Relaxed point defects in Ba4AlSi3 (Pmm2)

Each is one defect in a periodic cell, named by the atoms that it adds and removes. Nearby atoms may have rearranged, and its site needn't be the most stable one. Unless it was free, the lattice is the bulk crystal's, which may come from another functional.

One Al vacancy (Al5Ba24Si18, net moment 1.3 μB), relaxed in r2SCAN:
47
Lattice="0 10.1384 0 0 0 12.3595 12.7321 0 0" pbc="T T T"
Ba 4.251 0 0.013
Ba 8.481 0 0.013
Ba 4.226 5.069 0.008
Ba 8.506 5.069 0.008
Ba 0 0 0.115
Si 2.121 2.533 0.961
Si 6.366 2.539 0.96
Si 10.611 2.533 0.961
Si 2.121 7.605 0.961
Si 6.366 7.599 0.96
Si 10.611 7.605 0.961
Si 4.247 2.539 2.342
Si 8.485 2.539 2.342
Si 4.247 7.6 2.342
Si 8.485 7.6 2.342
Si 0 2.529 2.36
Si 0 7.609 2.36
Ba 2.152 0 3.331
Ba 6.366 0 3.319
Ba 10.58 0 3.331
Ba 2.097 5.069 3.336
Ba 6.366 5.069 3.315
Ba 10.636 5.069 3.336
Ba 4.263 2.544 5.967
Ba 8.469 2.544 5.967
Ba 4.263 7.594 5.967
Ba 8.469 7.594 5.967
Ba 0 2.367 6.059
Ba 0 7.771 6.059
Si 2.258 0 6.971
Si 6.366 0 7.026
Si 10.474 0 6.971
Si 2.113 5.069 6.985
Si 10.619 5.069 6.985
Si 6.366 5.069 7.06
Al 4.276 0 8.424
Al 8.456 0 8.424
Al 0 5.069 8.396
Al 4.206 5.069 8.445
Al 8.526 5.069 8.445
Ba 2.106 2.485 9.495
Ba 10.627 2.485 9.495
Ba 2.106 7.653 9.495
Ba 10.627 7.653 9.495
Ba 6.366 2.556 9.588
Ba 6.366 7.583 9.588
Ba 0 5.069 12.343

One interstitial N atom (Al6Ba24NSi18, net moment 2.9 μB), relaxed in r2SCAN with the lattice free:
49
Lattice="0 -10.0692 0 -12.673 0 -0.0001 0.0001 5.0346 -12.531" pbc="T T T"
Ba -12.67 -4.999 -12.513
Ba -8.464 -4.999 -12.514
Ba -4.203 -4.999 -12.514
Ba -12.67 0.036 -12.451
Ba -8.438 0.036 -12.49
Ba -4.229 0.036 -12.49
Si -10.549 -2.492 -11.515
Si -6.333 -2.48 -11.525
Si -2.117 -2.492 -11.515
Si -10.549 2.563 -11.515
Si -6.333 2.552 -11.525
Si -2.117 2.563 -11.515
Si -12.67 -2.519 -10.13
Si -8.436 -2.477 -10.132
Si -4.231 -2.477 -10.132
Si -8.436 2.549 -10.132
Si -4.231 2.549 -10.132
Si -12.67 2.59 -10.13
Ba -10.545 -4.999 -9.16
Ba -2.122 -4.999 -9.16
Ba -10.542 0.036 -9.198
Ba -6.333 0.036 -9.156
Ba -2.124 0.036 -9.198
Ba -6.333 -4.999 -9.147
Ba -12.67 -2.366 -6.569
Ba -12.67 2.437 -6.569
Ba -8.447 -2.43 -6.429
Ba -4.22 -2.43 -6.429
Ba -8.447 2.501 -6.429
Ba -4.22 2.501 -6.429
Si -10.521 -4.999 -5.543
Si -2.146 -4.999 -5.543
Si -6.333 -4.999 -5.444
Si -10.57 0.036 -5.392
Si -2.097 0.036 -5.392
Si -6.333 0.036 -5.29
Al -12.67 -4.999 -4.319
Al -8.443 -4.999 -4.034
Al -4.224 -4.999 -4.034
Al -12.67 0.036 -3.951
Al -8.52 0.036 -3.886
Al -4.146 0.036 -3.886
Ba -6.333 -7.506 -2.814
Ba -6.333 -2.492 -2.814
Ba -10.718 -7.271 -2.742
Ba -1.949 -7.271 -2.742
Ba -10.718 -2.727 -2.742
Ba -1.949 -2.727 -2.741
N -12.67 -4.999 -2.501

One interstitial F atom (Al8Ba32FSi24, net moment 5.5 μB), relaxed in r2SCAN with the lattice free:
65
Lattice="-8.4836 -10.1219 0 8.4836 0 -12.4669 16.9673 -20.2438 -24.9338" pbc="T T T"
Si 16.868 -27.851 -35.147
Si 21.2 -22.81 -34.994
Ba 16.974 -22.802 -31.369
Ba 21.226 -17.729 -31.369
Si 14.855 -25.301 -30.318
Si 19.088 -20.246 -30.342
Al 12.727 -25.32 -28.91
Al 16.966 -20.261 -28.91
Ba 10.605 -27.851 -27.747
Ba 10.605 -22.824 -27.723
Ba 14.847 -22.79 -27.733
Ba 14.847 -17.729 -27.73
Ba 8.476 -25.307 -24.921
Ba 8.5 -20.291 -24.911
Ba 12.71 -20.291 -24.911
Ba 12.71 -15.168 -24.911
Si 14.793 -17.729 -24.05
Si 10.605 -17.729 -23.962
Si 10.605 -22.819 -23.917
Si 14.847 -12.668 -23.913
Si 8.489 -17.729 -22.596
Si 12.72 -17.729 -22.596
Si 8.493 -22.81 -22.527
Si 12.716 -12.649 -22.527
Ba 6.355 -25.342 -21.595
Ba 10.605 -20.262 -21.59
Ba 6.371 -20.239 -21.595
Ba 10.605 -15.197 -21.59
Ba 8.467 -17.729 -18.902
Ba 8.491 -12.657 -18.902
Ba 12.719 -12.657 -18.902
Ba 12.666 -7.607 -18.868
Si 6.354 -20.28 -17.851
Si 6.354 -15.179 -17.851
Si 10.605 -15.213 -17.875
Si 10.605 -10.24 -17.755
Al 4.251 -20.272 -16.382
Al 4.251 -15.186 -16.382
Al 8.483 -15.198 -16.443
Al 8.475 -10.15 -16.382
Ba 6.363 -12.668 -15.266
Ba 2.121 -12.635 -15.256
Ba 6.362 -7.607 -15.263
Ba 2.121 -17.729 -15.228
Ba -0.007 -10.152 -12.454
Ba 4.25 -10.152 -12.454
Ba 4.25 -5.063 -12.454
Ba 0.016 -15.168 -12.444
Si 2.121 -7.607 -11.575
Si 6.416 -7.607 -11.583
Si 2.121 -12.64 -11.45
Si 6.363 -2.546 -11.446
Si 4.341 -7.607 -10.213
Si 0.01 -12.649 -10.06
Ba -2.113 -15.22 -9.128
Ba -2.128 -10.117 -9.128
Ba 2.121 -9.968 -9.063
Ba 2.121 -5.247 -9.063
F 2.121 -7.607 -7.861
Ba 0.06 -7.607 -6.401
Ba 4.235 -2.558 -6.435
Si -2.112 -10.158 -5.384
Si 2.121 -4.975 -5.288
Al -4.241 -10.139 -3.977
Al -0.008 -5.065 -3.915

One interstitial H atom (Al8Ba32HSi24, net moment 3.2 μB), relaxed in r2SCAN with the lattice free:
65
Lattice="-8.4835 -10.1417 0.0013 8.4835 0.0019 -12.3832 16.9671 -20.2795 -24.7638" pbc="T T T"
Si 16.954 -27.881 -34.805
Si 21.194 -22.815 -34.804
Ba 16.946 -22.804 -31.174
Ba 21.194 -17.743 -31.192
Si 14.829 -25.351 -30.15
Si 19.074 -20.278 -30.151
Al 12.71 -25.357 -28.723
Al 16.948 -20.289 -28.712
Ba 10.594 -27.89 -27.588
Ba 14.821 -17.744 -27.569
Ba 10.596 -22.816 -27.548
Ba 14.825 -22.816 -27.548
Ba 12.71 -25.354 -24.766
Ba 12.71 -20.277 -24.755
Ba 16.952 -20.28 -24.762
Ba 16.946 -15.205 -24.769
Ba 12.71 -15.196 -24.739
Si 10.588 -22.816 -23.806
Si 10.589 -17.742 -23.806
Si 14.832 -17.742 -23.806
Si 14.833 -12.667 -23.808
Si 8.468 -22.813 -22.421
Si 8.467 -17.741 -22.423
Si 12.71 -17.743 -22.42
Si 12.71 -12.667 -22.42
Ba 6.351 -25.347 -21.451
Ba 6.347 -20.275 -21.457
Ba 10.588 -20.28 -21.456
Ba 10.586 -15.205 -21.453
Ba 8.472 -17.745 -18.784
Ba 8.475 -12.665 -18.792
Ba 12.71 -12.676 -18.791
Ba 12.71 -7.599 -18.789
Si 6.378 -15.161 -17.785
Si 10.592 -15.211 -17.768
Si 6.349 -20.273 -17.744
Si 10.588 -10.132 -17.746
Al 4.227 -15.274 -16.364
Al 4.227 -20.303 -16.327
H 4.227 -17.009 -16.281
Al 8.468 -15.199 -16.335
Al 8.472 -10.149 -16.33
Ba 2.116 -17.746 -15.186
Ba 2.114 -12.686 -15.191
Ba 6.34 -12.686 -15.191
Ba 6.343 -7.609 -15.207
Ba 4.227 -10.141 -12.385
Ba 8.469 -10.141 -12.38
Ba 8.475 -5.065 -12.387
Si 2.105 -12.669 -11.425
Si 2.104 -7.604 -11.436
Si 6.35 -7.604 -11.436
Si 6.349 -2.535 -11.426
Si 4.227 -7.605 -10.053
Si -0.014 -12.673 -10.039
Ba -2.132 -15.212 -9.077
Ba -2.134 -10.14 -9.074
Ba 2.106 -10.135 -9.075
Ba 2.102 -5.07 -9.078
Ba -0.018 -7.606 -6.402
Ba 4.227 -2.565 -6.434
Si -2.137 -10.14 -5.386
Si 2.075 -5.021 -5.403
Al -4.257 -10.167 -3.976
Al -0.015 -5.059 -3.953

One interstitial Zn atom (Al8Ba32Si24Zn, net moment 1.8 μB), relaxed in r2SCAN with the lattice free:
65
Lattice="-8.476 -10.2427 0 8.476 0 -12.3632 16.952 -20.4855 -24.7264" pbc="T T T"
Si 16.945 -28.18 -34.741
Si 21.182 -23.048 -34.742
Ba 16.955 -23.019 -31.148
Ba 21.179 -17.951 -31.148
Si 14.829 -25.607 -30.143
Si 19.067 -20.485 -30.113
Al 12.743 -25.67 -28.723
Al 16.95 -20.485 -28.667
Ba 10.591 -28.166 -27.56
Ba 14.828 -23.071 -27.513
Ba 14.828 -17.9 -27.513
Ba 10.591 -23.46 -27.4
Ba 12.644 -20.485 -24.78
Ba 16.943 -20.485 -24.724
Ba 16.926 -15.394 -24.689
Ba 12.731 -15.334 -24.689
Si 10.591 -23.084 -23.759
Si 10.591 -17.887 -23.759
Si 14.819 -17.922 -23.774
Si 14.839 -12.807 -23.774
Si 8.475 -23.048 -22.379
Si 8.475 -17.922 -22.379
Si 12.706 -17.922 -22.379
Si 12.713 -12.791 -22.377
Ba 6.353 -25.607 -21.417
Ba 6.362 -20.485 -21.442
Ba 10.591 -20.485 -21.441
Ba 10.591 -15.353 -21.408
Ba 8.479 -17.951 -18.784
Ba 8.465 -12.826 -18.725
Ba 12.717 -12.826 -18.725
Ba 12.717 -7.66 -18.725
Si 6.391 -20.485 -17.757
Si 6.353 -15.364 -17.78
Si 10.591 -15.408 -17.756
Si 10.591 -10.243 -17.748
Al 4.288 -20.485 -16.37
Al 8.438 -15.427 -16.36
Al 4.267 -15.301 -16.36
Al 8.417 -10.243 -16.37
Zn 2.115 -20.485 -15.161
Ba 2.115 -12.805 -15.197
Ba 6.354 -12.828 -15.15
Ba 6.354 -7.657 -15.15
Ba 2.115 -17.511 -15.037
Ba 0.062 -20.485 -12.417
Ba 4.239 -10.243 -12.36
Ba 4.255 -5.151 -12.326
Ba 8.45 -5.092 -12.326
Si 2.115 -12.789 -11.405
Si 2.115 -7.696 -11.405
Si 6.363 -7.679 -11.41
Si 6.343 -2.564 -11.41
Si -0.007 -12.791 -10.014
Si 4.237 -7.695 -10.014
Ba -2.123 -15.364 -9.054
Ba -2.132 -10.243 -9.078
Ba 2.115 -10.243 -9.037
Ba 2.115 -5.132 -9.045
Ba -0.011 -7.66 -6.362
Ba 4.227 -2.534 -6.421
Si -2.161 -10.243 -5.394
Si 2.115 -5.077 -5.393
Al -0.038 -5.058 -3.997
Al -4.244 -10.243 -3.94

One interstitial B atom (Al8BBa32Si24, net moment 5.3 μB), relaxed in r2SCAN with the lattice free:
65
Lattice="-8.6067 -10.1102 -0.0032 8.6016 0 -12.3668 17.2033 -20.2202 -24.7335" pbc="T T T"
Ba 17.183 -30.176 -36.982
Si 21.481 -22.798 -34.729
Si 16.606 -27.805 -34.46
Ba 17.221 -22.771 -31.106
Ba 21.533 -17.695 -31.108
Si 15.061 -25.254 -30.054
Si 19.369 -20.227 -30.081
Al 12.916 -25.255 -28.654
Al 17.213 -20.203 -28.654
Ba 10.782 -27.805 -27.535
Ba 10.737 -22.784 -27.495
Ba 15.079 -22.708 -27.521
Ba 15.031 -17.695 -27.533
Ba 8.641 -20.282 -24.711
Ba 12.865 -20.251 -24.69
Ba 12.865 -15.139 -24.69
Ba 8.581 -25.434 -24.615
Si 10.744 -22.816 -23.746
Si 10.705 -17.695 -23.743
Si 14.772 -17.695 -23.684
Si 15.077 -12.688 -23.737
Si 8.601 -22.814 -22.356
Si 8.64 -17.695 -22.384
Si 12.879 -12.592 -22.362
Si 12.726 -17.695 -22.342
Ba 10.707 -20.277 -21.386
Ba 6.488 -20.242 -21.408
Ba 10.707 -15.113 -21.386
Ba 6.278 -25.19 -21.295
Ba 8.616 -17.695 -18.755
Ba 8.62 -12.619 -18.739
Ba 12.887 -12.6 -18.725
Ba 12.922 -7.585 -18.729
Si 6.455 -20.216 -17.703
Si 6.455 -15.174 -17.703
Si 10.768 -15.163 -17.714
Si 10.758 -10.106 -17.694
Al 4.29 -20.222 -16.27
Al 4.29 -15.168 -16.27
Al 8.612 -15.187 -16.287
Al 8.607 -10.122 -16.259
Ba 6.477 -12.682 -15.154
Ba 2.143 -17.695 -15.131
Ba 2.136 -12.606 -15.129
Ba 6.451 -7.585 -15.138
Ba 4.46 -10.189 -12.416
Ba 4.46 -4.981 -12.416
Ba 0.039 -15.108 -12.345
Si 2.675 -7.585 -11.595
Si 2.143 -12.574 -11.379
Si 6.622 -7.585 -11.418
Si 6.475 -2.482 -11.37
B 1.09 -7.585 -10.565
Si 4.573 -7.585 -10.072
Si -0.001 -12.576 -9.989
Ba 2.171 -9.998 -9.063
Ba 2.171 -5.172 -9.063
Ba -2.114 -15.148 -9.041
Ba -2.323 -10.2 -8.928
Ba 4.286 -2.57 -6.359
Ba -0.009 -7.585 -6.349
Si -2.143 -10.136 -5.32
Si 2.156 -5.064 -5.327
Al -4.287 -10.135 -3.921
Al 0.005 -5.047 -3.892

One interstitial He atom (Al8Ba32HeSi24, net moment 3.1 μB), relaxed in r2SCAN with the lattice free:
65
Lattice="-8.4842 -10.1485 0 8.4842 0 -12.3949 16.9684 -20.297 -24.7897" pbc="T T T"
Si 16.984 -27.924 -34.831
Si 21.226 -22.85 -34.833
Ba 16.984 -22.855 -31.196
Ba 21.209 -17.776 -31.202
Si 14.856 -25.38 -30.16
Si 19.099 -20.31 -30.179
Al 16.984 -20.317 -28.756
Al 12.74 -25.377 -28.747
Ba 10.627 -27.924 -27.61
Ba 10.626 -22.855 -27.582
Ba 14.858 -22.845 -27.582
Ba 14.856 -17.776 -27.61
Ba 8.5 -25.391 -24.778
Ba 8.5 -20.339 -24.768
Ba 12.741 -20.309 -24.781
Ba 12.741 -15.243 -24.781
Si 10.621 -22.857 -23.822
Si 10.653 -17.776 -23.809
Si 14.862 -17.776 -23.819
Si 14.863 -12.708 -23.822
Si 8.5 -22.855 -22.432
Si 8.5 -17.776 -22.448
Si 12.75 -17.776 -22.418
Si 12.742 -12.702 -22.438
Ba 6.382 -25.388 -21.463
Ba 6.378 -20.317 -21.471
Ba 10.621 -20.317 -21.471
Ba 10.622 -15.235 -21.471
Ba 8.5 -17.776 -18.833
Ba 8.5 -12.697 -18.801
Ba 12.742 -12.702 -18.808
Ba 12.758 -7.627 -18.807
Si 6.384 -20.31 -17.784
Si 6.384 -15.242 -17.784
Si 10.615 -15.242 -17.784
Si 10.627 -10.172 -17.765
Al 4.259 -20.324 -16.352
Al 4.259 -15.228 -16.352
Al 8.5 -15.235 -16.362
Al 8.5 -10.191 -16.334
Ba 2.149 -17.776 -15.256
Ba 6.366 -7.627 -15.256
Ba 2.142 -12.697 -15.187
Ba 6.373 -12.706 -15.187
He 8.5 -7.627 -13.626
Ba 0.015 -15.213 -12.373
Ba 0.015 -10.161 -12.383
Ba 4.258 -10.16 -12.387
Ba 4.258 -5.095 -12.387
Si 2.137 -12.695 -11.427
Si 2.137 -7.627 -11.424
Si 6.346 -7.627 -11.414
Si 6.378 -2.547 -11.427
Si 0.015 -12.697 -10.038
Si 4.249 -7.627 -10.024
Ba -2.106 -15.235 -9.076
Ba -2.102 -10.163 -9.068
Ba 2.133 -10.163 -9.068
Ba 2.133 -5.091 -9.068
Ba 0.015 -7.627 -6.376
Ba 4.258 -2.553 -6.413
Si -2.112 -10.172 -5.37
Si 2.143 -5.083 -5.37
Al -4.228 -10.175 -3.957
Al 0.015 -5.064 -3.939
